Relaxed structures from a DFT study of O3 adsorbed on α-cristobalite SiO2(101) with 2.4 OSiMe3 and 2.4 OH per nm²

They can include metastable forms and reference structures, such as a clean host or a free molecule. Learned potentials proposed many of the starting structures, and made any amorphous part.

A slab (C12H48O67Si36), relaxed in r2SCAN+rVV10 with the first 40 atoms held:
163
Lattice="12.8567 0 0 -2.0524 12.6918 0 0 0 29" pbc="T T F"
H 7.08 2.814 5
H 3.353 5.987 5
H -0.375 9.16 5
H 8.755 12.333 5
H 1.73 0.184 5.474
H 10.859 3.357 5.474
H 7.132 6.53 5.474
H 3.405 9.703 5.474
O 5.86 1.102 6.332
O 2.133 4.275 6.332
O 11.262 7.448 6.332
O 7.535 10.621 6.332
Si 6.589 2.542 6.355
Si 2.862 5.715 6.355
Si -0.866 8.888 6.355
Si 8.264 12.061 6.355
Si 2.254 0.294 6.843
O 9.267 0.518 6.773
Si 11.383 3.467 6.843
O 5.539 3.691 6.773
Si 7.656 6.64 6.843
O 1.812 6.864 6.773
Si 3.929 9.813 6.843
O 10.941 10.037 6.773
O 0 2.816 6.898
O 9.129 5.989 6.898
O 5.402 9.162 6.898
O 1.675 12.335 6.898
Si 5.232 0.017 7.345
O 2.383 1.84 7.29
Si 1.505 3.19 7.345
O 11.512 5.013 7.29
Si 10.634 6.363 7.345
O 7.785 8.186 7.29
Si 6.907 9.536 7.345
O 4.058 11.358 7.29
O 7.806 2.577 7.414
O 4.078 5.75 7.414
O 0.351 8.923 7.414
O 9.48 12.096 7.414
Si 9.104 1.723 7.834
Si 5.377 4.892 7.847
Si 1.648 8.067 7.837
O 10.41 2.672 7.866
O 6.681 5.846 7.865
O 2.956 9.016 7.866
Si 10.779 11.235 7.851
O -0.776 12.193 7.866
O 5.269 0.635 8.836
O 1.519 3.805 8.85
O 10.671 7.007 8.826
O 6.938 10.156 8.844
O 8.885 1.122 9.309
O 5.189 4.296 9.334
O 1.431 7.463 9.313
O 10.602 10.625 9.338
O 9.613 5.086 10.231
Si 4.828 0.212 10.331
O 0.479 1.92 10.326
Si 10.249 6.571 10.32
O 5.859 8.246 10.255
Si 6.501 9.726 10.34
O 2.098 11.438 10.262
Si 1.125 3.401 10.366
O 11.099 0.577 10.654
Si 9.603 1.168 10.749
O 7.385 3.769 10.735
O 3.641 6.903 10.657
Si 5.876 4.335 10.797
Si 2.155 7.521 10.753
O -0.102 10.086 10.826
Si -1.609 10.665 10.821
O 3.737 1.259 10.888
O 9.139 7.588 10.903
O 5.397 10.747 10.935
O 0.031 4.418 10.988
O 6.112 0.259 11.306
Si 12.554 0.885 11.29
O 9.704 2.681 11.318
O 2.418 3.465 11.328
Si 8.884 4.072 11.262
O 11.537 6.634 11.285
Si 5.104 7.228 11.262
O 2.264 9.037 11.303
O 7.761 9.769 11.344
Si 1.411 10.412 11.314
O 5.942 5.851 11.372
O -1.537 12.187 11.375
O 8.727 0.26 11.74
O 5.006 3.416 11.791
O 1.283 6.636 11.771
O 10.338 9.774 11.814
Si 5.312 12.086 11.845
Si 3.643 2.547 11.859
Si -0.081 5.775 11.867
Si 8.995 8.873 11.881
O 12.46 1.425 12.819
O 8.925 4.665 12.77
O 5.032 7.83 12.768
O 1.498 10.966 12.829
H 4.636 8.698 12.892
H 12.086 2.295 12.985
H 8.439 5.474 12.954
H 0.929 11.678 13.147
O 3.395 2.057 13.368
O -0.313 5.454 13.425
O 8.733 8.369 13.378
O 5.132 11.717 13.398
H -0.017 8.563 13.506
H 7.653 2.156 13.605
H 5.963 1.773 13.94
H 11.142 8.257 13.89
H 3.847 5.049 14.112
O -1.461 11.554 14.13
H 9.872 0.34 14.287
C 6.976 1.721 14.344
H 6.821 6.074 14.287
C -0.698 8.182 14.273
H 6.381 9.9 14.3
H 0.923 3.671 14.396
O -0.498 12.316 14.44
H 5.234 4.098 14.641
H 2.224 6.893 14.569
Si 5.424 12.663 14.746
Si -0.2 6.454 14.759
O 10.334 11.667 14.781
Si 3.19 2.762 14.864
C 4.191 4.335 14.865
Si 8.048 8.138 14.87
H 8.377 5.636 15.037
H 0.865 2.043 15.086
C 1.371 3.01 15.139
C 7.554 6.351 15.052
H 5.631 8.546 15.14
H -0.61 8.847 15.137
C 6.522 9.175 15.101
C 7.246 12.67 15.145
H 7.023 2.357 15.233
C 1.553 6.567 15.368
H 7.634 11.688 15.416
H 10.52 5.629 15.696
H 4.163 4.84 15.833
H 1.932 5.629 15.768
H 3.356 11.849 15.797
H 9.495 0.657 15.98
C 11.555 5.674 16.039
H 7.045 6.238 16.014
H 6.59 9.725 16.041
H 3.366 0.615 16.086
H 1.184 3.432 16.129
H 9.58 9.665 16.058
C 4.4 11.915 16.106
H 4.898 1.493 16.154
C 3.816 1.606 16.177
H 11.883 4.649 16.227
H 1.605 7.317 16.164
H 10.187 8.01 16.161
C 9.286 8.619 16.175
H 4.74 10.906 16.337
H 11.579 6.214 16.988
H 4.445 12.506 17.024
H 3.542 1.999 17.16
H 8.824 8.514 17.161

A slab (C12H48O67Si36), relaxed in r2SCAN+rVV10 with the first 40 atoms held:
163
Lattice="12.8567 0 0 -2.0524 12.6918 0 0 0 29" pbc="T T F"
H 7.08 2.814 5
H 3.353 5.987 5
H -0.375 9.16 5
H 8.755 12.333 5
H 1.73 0.184 5.474
H 10.859 3.357 5.474
H 7.132 6.53 5.474
H 3.405 9.703 5.474
O 5.86 1.102 6.332
O 2.133 4.275 6.332
O 11.262 7.448 6.332
O 7.535 10.621 6.332
Si 6.589 2.542 6.355
Si 2.862 5.715 6.355
Si -0.866 8.888 6.355
Si 8.264 12.061 6.355
Si 2.254 0.294 6.843
O 9.267 0.518 6.773
Si 11.383 3.467 6.843
O 5.539 3.691 6.773
Si 7.656 6.64 6.843
O 1.812 6.864 6.773
Si 3.929 9.813 6.843
O 10.941 10.037 6.773
O 0 2.816 6.898
O 9.129 5.989 6.898
O 5.402 9.162 6.898
O 1.675 12.335 6.898
Si 5.232 0.017 7.345
O 2.383 1.84 7.29
Si 1.505 3.19 7.345
O 11.512 5.013 7.29
Si 10.634 6.363 7.345
O 7.785 8.186 7.29
Si 6.907 9.536 7.345
O 4.058 11.358 7.29
O 7.806 2.577 7.414
O 4.078 5.75 7.414
O 0.351 8.923 7.414
O 9.48 12.096 7.414
Si 9.104 1.723 7.834
Si 5.376 4.891 7.845
Si 1.65 8.067 7.84
O 10.411 2.672 7.866
O 6.681 5.845 7.866
O 2.956 9.017 7.866
Si 10.777 11.236 7.853
O -0.773 12.189 7.866
O 5.284 0.645 8.831
O 1.535 3.806 8.846
O 10.681 7 8.829
O 6.914 10.144 8.853
O 8.885 1.125 9.309
O 5.179 4.28 9.325
O 1.446 7.473 9.323
O 10.577 10.646 9.343
O 9.57 5.089 10.208
O 2.092 11.434 10.219
Si 4.821 0.209 10.312
O 0.466 1.906 10.284
Si 1.113 3.386 10.349
Si 10.228 6.564 10.316
O 5.839 8.249 10.294
Si 6.483 9.729 10.358
O 11.087 0.573 10.671
O 7.366 3.735 10.739
O 3.619 6.928 10.746
Si 9.596 1.176 10.753
Si 5.863 4.32 10.789
Si 2.126 7.533 10.784
O -0.125 10.101 10.784
Si -1.63 10.684 10.826
O 3.716 1.25 10.855
O 0.014 4.412 10.943
O 9.126 7.599 10.878
O 5.39 10.757 10.965
O 6.079 0.252 11.317
Si 12.548 0.898 11.288
O 9.702 2.692 11.316
O 2.387 3.442 11.34
Si 8.864 4.072 11.253
O 5.949 5.838 11.341
O 11.496 6.598 11.31
Si 5.107 7.219 11.307
O 2.206 9.053 11.341
O 7.756 9.776 11.349
Si 1.376 10.438 11.279
O -1.547 12.199 11.394
O 8.701 0.282 11.739
Si 3.625 2.528 11.842
O 4.978 3.412 11.784
O 1.239 6.636 11.779
O 10.333 9.774 11.812
Si -0.105 5.742 11.86
Si 8.99 8.874 11.87
Si 5.293 12.102 11.863
O 12.467 1.512 12.787
O 8.903 4.685 12.754
O 5.117 7.765 12.828
O 1.422 11.083 12.773
H 12.111 2.398 12.898
H 8.4 5.486 12.929
H 1.04 11.958 12.902
H 4.453 8.397 13.134
O 3.391 1.986 13.337
O -0.313 5.342 13.404
O 8.742 8.349 13.362
O 5.117 11.802 13.436
H 7.686 2.269 13.503
H -0.01 8.413 13.583
H 11.127 8.121 13.867
H 6.061 1.841 14.031
O 2.865 8.98 14.094
H 6.239 9.731 14.13
H 3.764 4.949 14.171
H 6.685 6.16 14.194
H 9.995 0.92 14.264
C 7.113 1.827 14.321
C -0.738 8.032 14.306
H 7.927 11.857 14.327
H 0.891 3.512 14.466
Si 7.695 0.094 14.688
H 5.18 4.045 14.703
C 9.563 0.064 14.787
Si -0.291 6.291 14.78
H 2.152 6.625 14.754
Si 8.025 8.143 14.841
Si 3.178 2.63 14.861
C 4.125 4.233 14.915
O 2.986 9.948 14.899
H 0.862 1.846 15.042
H 8.187 5.638 15.001
C 7.4 6.394 14.987
C 6.618 9.334 15.069
H 7.238 2.482 15.189
C 1.355 2.812 15.163
H -0.69 8.694 15.174
H 10.376 5.421 15.531
C 1.419 6.354 15.517
O 1.966 10.294 15.535
H 5.787 8.844 15.583
H 6.943 10.174 15.684
H 9.91 0.099 15.824
H 3.535 0.402 15.88
H 4.059 4.715 15.893
C 11.385 5.452 15.946
H 6.854 6.301 15.931
H 1.733 5.42 15.978
H 9.698 9.506 16.037
C 3.861 1.422 16.097
H 4.95 1.433 16.119
H 11.708 4.419 16.1
H 1.166 3.164 16.18
H 10.1 7.794 16.197
C 9.278 8.506 16.169
H 3.787 12.114 16.2
H 1.439 7.136 16.283
C 4.873 12.167 16.267
H 5.241 11.181 16.55
H 11.343 5.938 16.923
H 7.17 0.165 17.08
H 3.506 1.673 17.1
H 8.78 8.482 17.143

A slab (C12H48O67Si36), relaxed in r2SCAN+rVV10 with the first 40 atoms held:
163
Lattice="12.8567 0 0 -2.0524 12.6918 0 0 0 29" pbc="T T F"
H 7.08 2.814 5
H 3.353 5.987 5
H -0.375 9.16 5
H 8.755 12.333 5
H 1.73 0.184 5.474
H 10.859 3.357 5.474
H 7.132 6.53 5.474
H 3.405 9.703 5.474
O 5.86 1.102 6.332
O 2.133 4.275 6.332
O 11.262 7.448 6.332
O 7.535 10.621 6.332
Si 6.589 2.542 6.355
Si 2.862 5.715 6.355
Si -0.866 8.888 6.355
Si 8.264 12.061 6.355
Si 2.254 0.294 6.843
O 9.267 0.518 6.773
Si 11.383 3.467 6.843
O 5.539 3.691 6.773
Si 7.656 6.64 6.843
O 1.812 6.864 6.773
Si 3.929 9.813 6.843
O 10.941 10.037 6.773
O 0 2.816 6.898
O 9.129 5.989 6.898
O 5.402 9.162 6.898
O 1.675 12.335 6.898
Si 5.232 0.017 7.345
O 2.383 1.84 7.29
Si 1.505 3.19 7.345
O 11.512 5.013 7.29
Si 10.634 6.363 7.345
O 7.785 8.186 7.29
Si 6.907 9.536 7.345
O 4.058 11.358 7.29
O 7.806 2.577 7.414
O 4.078 5.75 7.414
O 0.351 8.923 7.414
O 9.48 12.096 7.414
Si 9.104 1.723 7.833
Si 5.376 4.89 7.845
Si 1.65 8.069 7.843
O 10.411 2.672 7.866
O 6.681 5.844 7.866
O 2.957 9.017 7.865
Si 10.776 11.236 7.851
O -0.774 12.188 7.866
O 5.28 0.64 8.833
O 1.537 3.809 8.844
O 10.68 7 8.828
O 6.919 10.135 8.856
O 8.883 1.127 9.309
O 5.176 4.277 9.325
O 1.454 7.493 9.337
O 10.562 10.646 9.338
O 9.548 5.099 10.206
O 2.108 11.427 10.242
Si 4.824 0.209 10.318
O 0.463 1.906 10.274
Si 1.108 3.386 10.343
Si 10.216 6.569 10.311
O 5.835 8.259 10.324
Si 6.486 9.736 10.364
O 11.086 0.577 10.665
O 7.357 3.73 10.748
O -0.127 10.1 10.744
Si 9.598 1.186 10.75
Si 5.855 4.32 10.79
O 3.611 6.952 10.78
Si 2.115 7.551 10.808
Si -1.629 10.684 10.813
O 3.713 1.249 10.856
O 0.003 4.412 10.929
O 9.119 7.614 10.865
O 5.398 10.78 10.949
O 6.085 0.271 11.319
Si 12.548 0.896 11.279
O 9.708 2.704 11.306
O 2.377 3.441 11.34
Si 8.855 4.075 11.253
O 5.942 5.839 11.337
O 11.481 6.597 11.31
Si 5.105 7.224 11.334
Si 1.354 10.451 11.297
O 2.174 9.058 11.403
O 7.756 9.788 11.361
O -1.544 12.2 11.381
O 8.705 0.302 11.747
Si 3.615 2.528 11.841
O 4.965 3.416 11.786
Si -0.12 5.738 11.849
O 1.223 6.632 11.781
O 10.341 9.777 11.809
Si 8.995 8.882 11.866
Si 5.299 12.115 11.857
O 12.47 1.509 12.778
O 8.897 4.684 12.757
O 1.319 11.12 12.774
H 12.095 2.388 12.891
H 8.376 5.472 12.94
O 5.138 7.737 12.864
H 0.979 12.017 12.857
H 4.488 8.352 13.229
O 3.376 1.986 13.335
O -0.335 5.33 13.391
O 8.766 8.346 13.358
O 5.132 11.796 13.425
H 7.605 2.264 13.526
H 0.001 8.405 13.589
H 11.136 8.139 13.867
H 5.977 1.807 14.022
H 6.25 9.73 14.128
H 3.747 4.946 14.195
H 6.682 6.187 14.194
C 7.024 1.81 14.332
C -0.732 8.026 14.309
O 3.306 9.484 14.269
H 9.909 1.016 14.376
H 7.914 11.953 14.381
H 0.869 3.495 14.454
Si 7.636 0.088 14.698
H 5.162 4.032 14.708
H 2.114 6.705 14.75
Si -0.31 6.273 14.766
Si 8.05 8.151 14.837
C 9.5 0.125 14.859
Si 3.158 2.62 14.861
C 4.109 4.221 14.929
H 0.844 1.833 15.039
H 8.171 5.647 15.017
C 7.396 6.415 14.991
C 6.668 9.37 15.066
H 7.123 2.462 15.205
C 1.334 2.802 15.156
H -0.681 8.676 15.186
H 10.36 5.41 15.522
C 1.404 6.333 15.495
O 3.156 9.307 15.511
H 5.87 8.88 15.633
H 7.013 10.23 15.64
H 9.816 0.14 15.906
H 3.464 0.388 15.873
H 4.053 4.695 15.913
H 1.764 5.372 15.855
C 11.37 5.435 15.936
H 6.839 6.338 15.93
O 3.707 8.302 16.034
H 9.739 9.493 16.036
C 3.819 1.398 16.095
H 4.907 1.378 16.118
H 11.69 4.401 16.084
H 3.695 11.951 16.058
H 1.139 3.159 16.171
H 10.11 7.774 16.207
C 9.302 8.501 16.171
C 4.764 12.091 16.224
H 1.402 7.027 16.34
H 5.192 11.134 16.523
H 11.332 5.919 16.915
H 6.931 0.09 17.063
H 3.469 1.656 17.098
H 8.795 8.491 17.14

A slab (C12H48O67Si36), relaxed in r2SCAN+rVV10 with the first 40 atoms held:
163
Lattice="12.8567 0 0 -2.0524 12.6918 0 0 0 29" pbc="T T F"
H 7.08 2.814 5
H 3.353 5.987 5
H -0.375 9.16 5
H 8.755 12.333 5
H 1.73 0.184 5.474
H 10.859 3.357 5.474
H 7.132 6.53 5.474
H 3.405 9.703 5.474
O 5.86 1.102 6.332
O 2.133 4.275 6.332
O 11.262 7.448 6.332
O 7.535 10.621 6.332
Si 6.589 2.542 6.355
Si 2.862 5.715 6.355
Si -0.866 8.888 6.355
Si 8.264 12.061 6.355
Si 2.254 0.294 6.843
O 9.267 0.518 6.773
Si 11.383 3.467 6.843
O 5.539 3.691 6.773
Si 7.656 6.64 6.843
O 1.812 6.864 6.773
Si 3.929 9.813 6.843
O 10.941 10.037 6.773
O 0 2.816 6.898
O 9.129 5.989 6.898
O 5.402 9.162 6.898
O 1.675 12.335 6.898
Si 5.232 0.017 7.345
O 2.383 1.84 7.29
Si 1.505 3.19 7.345
O 11.512 5.013 7.29
Si 10.634 6.363 7.345
O 7.785 8.186 7.29
Si 6.907 9.536 7.345
O 4.058 11.358 7.29
O 7.806 2.577 7.414
O 4.078 5.75 7.414
O 0.351 8.923 7.414
O 9.48 12.096 7.414
Si 9.103 1.723 7.832
Si 5.376 4.891 7.845
Si 1.649 8.068 7.839
O 10.411 2.671 7.866
O 6.68 5.846 7.866
O 2.956 9.018 7.866
Si 10.777 11.234 7.855
O -0.774 12.189 7.865
O 5.284 0.625 8.84
O 1.531 3.807 8.846
O 10.682 7.01 8.825
O 6.926 10.148 8.851
O 8.874 1.13 9.308
O 5.18 4.285 9.326
O 1.448 7.468 9.321
O 10.577 10.637 9.342
O 9.574 5.098 10.197
Si 4.819 0.227 10.333
O 0.481 1.915 10.309
Si 10.228 6.574 10.309
O 5.818 8.274 10.293
O 2.101 11.447 10.284
Si 1.119 3.397 10.355
Si 6.487 9.741 10.353
O 11.091 0.59 10.637
Si 9.605 1.193 10.741
O 7.372 3.741 10.728
O 3.625 6.916 10.738
O 3.739 1.304 10.846
Si 5.871 4.334 10.786
Si 2.135 7.531 10.778
O -0.128 10.1 10.782
Si -1.633 10.683 10.828
O 0.012 4.421 10.945
O 9.117 7.6 10.872
O 5.402 10.786 10.946
Si 8.867 4.082 11.241
O 6.086 0.273 11.337
Si 12.543 0.898 11.288
O 9.712 2.707 11.306
O 2.395 3.477 11.34
O 5.971 5.857 11.327
O 11.495 6.613 11.304
Si 5.109 7.223 11.3
O 2.222 9.051 11.332
Si 1.361 10.43 11.308
O 7.749 9.775 11.358
O -1.57 12.196 11.387
O 8.718 0.307 11.747
O 4.987 3.451 11.799
O 1.241 6.644 11.777
O 10.332 9.765 11.812
Si 5.313 12.124 11.849
Si 3.633 2.564 11.85
Si -0.107 5.755 11.854
Si 8.988 8.871 11.869
O 8.903 4.695 12.743
O 12.414 1.5 12.79
O 5.107 7.75 12.831
O 1.239 11.068 12.79
H 12.063 2.39 12.89
H 8.419 5.51 12.905
H 4.592 8.528 13.078
O 3.408 2.051 13.349
O -0.325 5.377 13.403
O 8.737 8.334 13.358
H 2.012 11.048 13.364
O 5.153 11.779 13.419
H 0.063 8.456 13.549
H 7.7 2.251 13.634
H 11.207 8.211 13.871
H 6.035 1.812 14.016
O 3.382 9.754 14.068
H 9.969 0.57 14.2
H 6.767 6.094 14.308
C -0.653 8.092 14.293
H 6.344 9.816 14.255
C 7.062 1.781 14.386
H 0.9 3.545 14.446
H 3.865 4.935 14.351
Si 7.618 0.038 14.732
H 2.209 6.672 14.658
Si -0.236 6.339 14.763
Si 3.16 2.608 14.889
H 5.217 3.95 14.896
Si 8.077 8.116 14.859
C 9.462 0.023 14.998
H 0.831 1.875 15.006
H 8.328 5.606 15.01
H 7.826 11.708 15.027
C 1.336 2.833 15.149
C 4.163 4.171 15.074
C 7.529 6.346 15.052
C 6.589 9.205 15.124
H -0.575 8.754 15.16
O 3.031 9.252 15.185
H 7.12 2.399 15.287
C 1.5 6.37 15.435
H 5.718 8.589 15.356
H 10.444 5.531 15.62
H 3.389 0.322 15.787
H 1.824 5.407 15.825
H 9.708 0.514 15.944
O 2.186 9.89 15.854
H 3.593 11.89 15.943
C 11.47 5.549 15.991
H 7.047 6.245 16.03
H 9.701 9.597 15.984
H 6.768 9.873 15.967
C 3.757 1.31 16.078
H 4.844 1.272 16.127
H 4.074 4.606 16.073
H 10.211 7.916 16.149
C 9.346 8.575 16.142
H 1.126 3.179 16.165
H 11.779 4.513 16.154
H 1.558 7.097 16.249
C 4.654 11.997 16.185
H 5.045 11.015 16.45
H 11.477 6.058 16.957
H 3.387 1.518 17.084
H 8.884 8.534 17.132
H 4.725 12.636 17.068

A slab (C12H48O67Si36), relaxed in r2SCAN+rVV10 with the first 40 atoms held:
163
Lattice="12.8567 0 0 -2.0524 12.6918 0 0 0 29" pbc="T T F"
H 7.08 2.814 5
H 3.353 5.987 5
H -0.375 9.16 5
H 8.755 12.333 5
H 1.73 0.184 5.474
H 10.859 3.357 5.474
H 7.132 6.53 5.474
H 3.405 9.703 5.474
O 5.86 1.102 6.332
O 2.133 4.275 6.332
O 11.262 7.448 6.332
O 7.535 10.621 6.332
Si 6.589 2.542 6.355
Si 2.862 5.715 6.355
Si -0.866 8.888 6.355
Si 8.264 12.061 6.355
Si 2.254 0.294 6.843
O 9.267 0.518 6.773
Si 11.383 3.467 6.843
O 5.539 3.691 6.773
Si 7.656 6.64 6.843
O 1.812 6.864 6.773
Si 3.929 9.813 6.843
O 10.941 10.037 6.773
O 0 2.816 6.898
O 9.129 5.989 6.898
O 5.402 9.162 6.898
O 1.675 12.335 6.898
Si 5.232 0.017 7.345
O 2.383 1.84 7.29
Si 1.505 3.19 7.345
O 11.512 5.013 7.29
Si 10.634 6.363 7.345
O 7.785 8.186 7.29
Si 6.907 9.536 7.345
O 4.058 11.358 7.29
O 7.806 2.577 7.414
O 4.078 5.75 7.414
O 0.351 8.923 7.414
O 9.48 12.096 7.414
Si 9.104 1.722 7.835
Si 5.376 4.891 7.847
Si 1.648 8.069 7.839
O 10.411 2.671 7.866
O 6.681 5.845 7.866
O 2.957 9.015 7.865
Si 10.777 11.235 7.853
O -0.774 12.19 7.865
O 5.283 0.637 8.836
O 10.683 7.006 8.824
O 1.517 3.8 8.853
O 6.936 10.141 8.851
O 8.884 1.121 9.31
O 5.178 4.29 9.331
O 1.425 7.487 9.323
O 10.584 10.639 9.342
O 9.628 5.061 10.203
O 2.153 11.39 10.23
Si 4.856 0.176 10.321
O 0.51 1.877 10.308
Si 10.264 6.545 10.311
O 5.897 8.216 10.289
Si 1.139 3.364 10.366
Si 6.529 9.7 10.353
O 11.109 0.582 10.638
O 3.641 6.94 10.641
Si 9.613 1.164 10.746
O 7.386 3.772 10.709
Si 5.869 4.315 10.792
Si 2.144 7.521 10.765
O -0.096 10.101 10.757
Si -1.609 10.661 10.82
O 3.742 1.187 10.901
O 9.15 7.552 10.9
O 0.039 4.358 11.02
O 5.424 10.714 10.96
Si 8.882 4.068 11.244
O 6.135 0.229 11.303
Si 12.561 0.875 11.293
O 9.692 2.673 11.327
O 2.443 3.42 11.316
O 11.554 6.59 11.274
Si 5.098 7.216 11.282
O 7.801 9.752 11.341
Si 1.399 10.418 11.288
O 5.903 5.819 11.392
O 2.207 9.02 11.38
O -1.55 12.17 11.407
O 8.751 0.242 11.741
O 5.026 3.352 11.771
O 1.3 6.579 11.755
O 10.373 9.728 11.803
Si 5.341 12.065 11.846
Si 3.657 2.494 11.851
Si -0.071 5.733 11.872
Si 9.023 8.84 11.879
O 8.914 4.68 12.744
O 12.449 1.471 12.797
O 5.006 7.791 12.791
O 1.418 11.064 12.776
H 12.091 2.356 12.911
H 8.478 5.522 12.908
H 1.095 11.963 12.895
H 4.622 8.656 12.966
O 3.415 1.992 13.358
O -0.301 5.445 13.437
O 8.762 8.317 13.366
H 0.029 8.543 13.399
O 5.168 11.723 13.409
H 7.884 2.205 13.747
H 6.151 1.861 13.812
H 11.209 8.213 13.825
H 3.959 4.965 14.117
C -0.625 8.183 14.198
H 0.978 3.707 14.333
C 7.092 1.759 14.355
H 2.327 6.916 14.443
H 6.405 9.802 14.431
H 7.868 12.565 14.543
H 7.058 5.955 14.592
H 5.304 3.974 14.674
Si -0.101 6.481 14.737
Si 5.429 12.68 14.727
Si 3.204 2.705 14.855
C 4.265 4.24 14.876
Si 8.183 8.126 14.911
H 0.849 2.08 15.002
H 5.734 8.296 15.033
H -0.554 8.899 15.02
C 1.389 3.026 15.078
H 8.741 5.658 15.065
C 6.564 8.992 15.143
H 1.677 9.659 15.097
C 7.883 6.312 15.218
H 7.025 2.341 15.277
C 1.682 6.573 15.256
O 3.598 10.104 15.387
C 7.151 12.471 15.363
H 2.063 5.617 15.61
H 1.944 11.297 15.73
H 4.231 4.745 15.844
H 9.705 9.846 15.829
C 2.247 10.253 15.808
H 7.309 11.508 15.847
H 10.665 5.782 15.88
O 4.269 12.283 15.873
H 9.424 0.565 16.09
H 4.718 1.124 16.082
H 1.194 3.446 16.069
C 11.728 5.783 16.12
H 1.78 7.289 16.077
C 9.434 8.823 16.103
H 6.499 9.419 16.145
H 3.021 0.657 16.192
C 3.705 1.509 16.178
H 10.349 8.236 16.156
H 12.023 4.751 16.32
H 7.558 6.189 16.256
O 4.413 10.871 16.251
H 2.118 9.883 16.828
H -0.991 6.355 17.041
H 8.996 8.853 17.104
H 3.623 1.999 17.152

A slab (C12H48O67Si36), relaxed in r2SCAN+rVV10 with the first 40 atoms held:
163
Lattice="12.8567 0 0 -2.0524 12.6918 0 0 0 29" pbc="T T F"
H 7.08 2.814 5
H 3.353 5.987 5
H -0.375 9.16 5
H 8.755 12.333 5
H 1.73 0.184 5.474
H 10.859 3.357 5.474
H 7.132 6.53 5.474
H 3.405 9.703 5.474
O 5.86 1.102 6.332
O 2.133 4.275 6.332
O 11.262 7.448 6.332
O 7.535 10.621 6.332
Si 6.589 2.542 6.355
Si 2.862 5.715 6.355
Si -0.866 8.888 6.355
Si 8.264 12.061 6.355
Si 2.254 0.294 6.843
O 9.267 0.518 6.773
Si 11.383 3.467 6.843
O 5.539 3.691 6.773
Si 7.656 6.64 6.843
O 1.812 6.864 6.773
Si 3.929 9.813 6.843
O 10.941 10.037 6.773
O 0 2.816 6.898
O 9.129 5.989 6.898
O 5.402 9.162 6.898
O 1.675 12.335 6.898
Si 5.232 0.017 7.345
O 2.383 1.84 7.29
Si 1.505 3.19 7.345
O 11.512 5.013 7.29
Si 10.634 6.363 7.345
O 7.785 8.186 7.29
Si 6.907 9.536 7.345
O 4.058 11.358 7.29
O 7.806 2.577 7.414
O 4.078 5.75 7.414
O 0.351 8.923 7.414
O 9.48 12.096 7.414
Si 9.104 1.724 7.83
Si 5.376 4.89 7.85
Si 1.648 8.067 7.834
O 10.412 2.672 7.866
O 6.68 5.846 7.866
O 2.955 9.015 7.867
Si 10.78 11.235 7.856
O -0.774 12.192 7.864
O 5.287 0.632 8.837
O 1.531 3.805 8.848
O 10.681 7.008 8.826
O 6.909 10.157 8.849
O 8.88 1.13 9.305
O 5.191 4.292 9.339
O 1.419 7.448 9.301
O 10.609 10.639 9.35
O 9.595 5.075 10.188
Si 4.844 0.2 10.328
O 0.511 1.881 10.29
Si 10.246 6.552 10.311
O 5.849 8.247 10.272
O 2.117 11.425 10.25
Si 1.129 3.372 10.353
Si 6.494 9.727 10.353
O 11.107 0.591 10.63
O 3.634 6.882 10.639
Si 9.611 1.176 10.737
Si 2.145 7.495 10.737
O 7.375 3.763 10.756
Si 5.868 4.333 10.808
O -0.096 10.104 10.833
Si -1.608 10.671 10.84
O 3.751 1.254 10.868
O 9.139 7.568 10.899
O 0.017 4.374 10.969
O 5.401 10.731 11.003
O 6.117 0.249 11.317
Si 12.558 0.889 11.283
O 9.701 2.686 11.319
O 2.411 3.446 11.331
Si 8.883 4.079 11.25
O 11.524 6.584 11.292
Si 5.087 7.22 11.263
O 2.256 9.011 11.285
O 7.779 9.765 11.325
Si 1.425 10.402 11.302
O 5.932 5.849 11.38
O -1.557 12.184 11.416
O 8.745 0.252 11.719
O 1.274 6.598 11.747
Si 3.641 2.531 11.848
O 4.993 3.419 11.809
O 10.351 9.745 11.811
Si -0.084 5.727 11.854
Si 9 8.859 11.87
Si 5.325 12.098 11.875
O 8.957 4.712 12.741
O 12.442 1.514 12.776
O 4.984 7.813 12.771
O 1.57 10.934 12.816
H 12.039 2.382 12.871
H 8.505 5.544 12.906
H 4.596 8.687 12.883
H 1.05 11.643 13.211
O 3.383 2.008 13.345
O -0.284 5.383 13.413
O 8.712 8.349 13.36
H 8.205 2.258 13.546
H 0.031 8.514 13.48
O 5.176 11.821 13.454
H 6.479 2.02 13.83
H 11.205 8.125 13.835
H 8.116 12.661 13.987
C -0.64 8.105 14.241
C 7.473 1.882 14.261
H 6.357 9.893 14.29
H 6.877 6.051 14.392
H 2.322 6.727 14.403
H 1.043 3.65 14.488
Si 7.795 0.1 14.701
H 4.271 4.596 14.709
Si -0.107 6.392 14.734
Si 3.129 2.434 14.909
Si 8.063 8.169 14.875
C 7.577 12.547 14.931
H 0.731 1.981 14.955
H 8.476 5.689 15.077
C 7.627 6.373 15.122
H 5.635 8.515 15.114
H -0.617 8.786 15.094
C 6.507 9.171 15.092
H 7.547 2.513 15.152
C 1.354 2.85 15.162
H 1.48 10.06 15.175
O 0.535 11.824 15.18
C 1.683 6.466 15.251
H 5.363 3.376 15.358
C 4.339 3.747 15.396
H 7.83 11.573 15.35
H 10.014 0.617 15.616
H 2.045 5.529 15.674
H 10.644 5.626 15.774
O 3.546 1.131 15.9
H 9.692 9.733 15.89
C 1.324 10.866 15.89
O 2.385 0.242 16.028
H 1.813 7.241 16.013
H 6.54 9.723 16.034
C 11.693 5.658 16.076
H 7.168 6.258 16.108
H 10.2 8.063 16.149
C 9.335 8.725 16.116
H 5.854 0.088 16.22
H 1.175 3.17 16.191
H 2.28 11.304 16.169
C 4.802 12.34 16.238
H 12.006 4.634 16.288
H 4.144 4.111 16.406
H 4.709 11.259 16.356
H 0.781 10.514 16.769
H 11.761 6.23 17.004
H 7.369 0.038 17.121
H 8.89 8.745 17.115
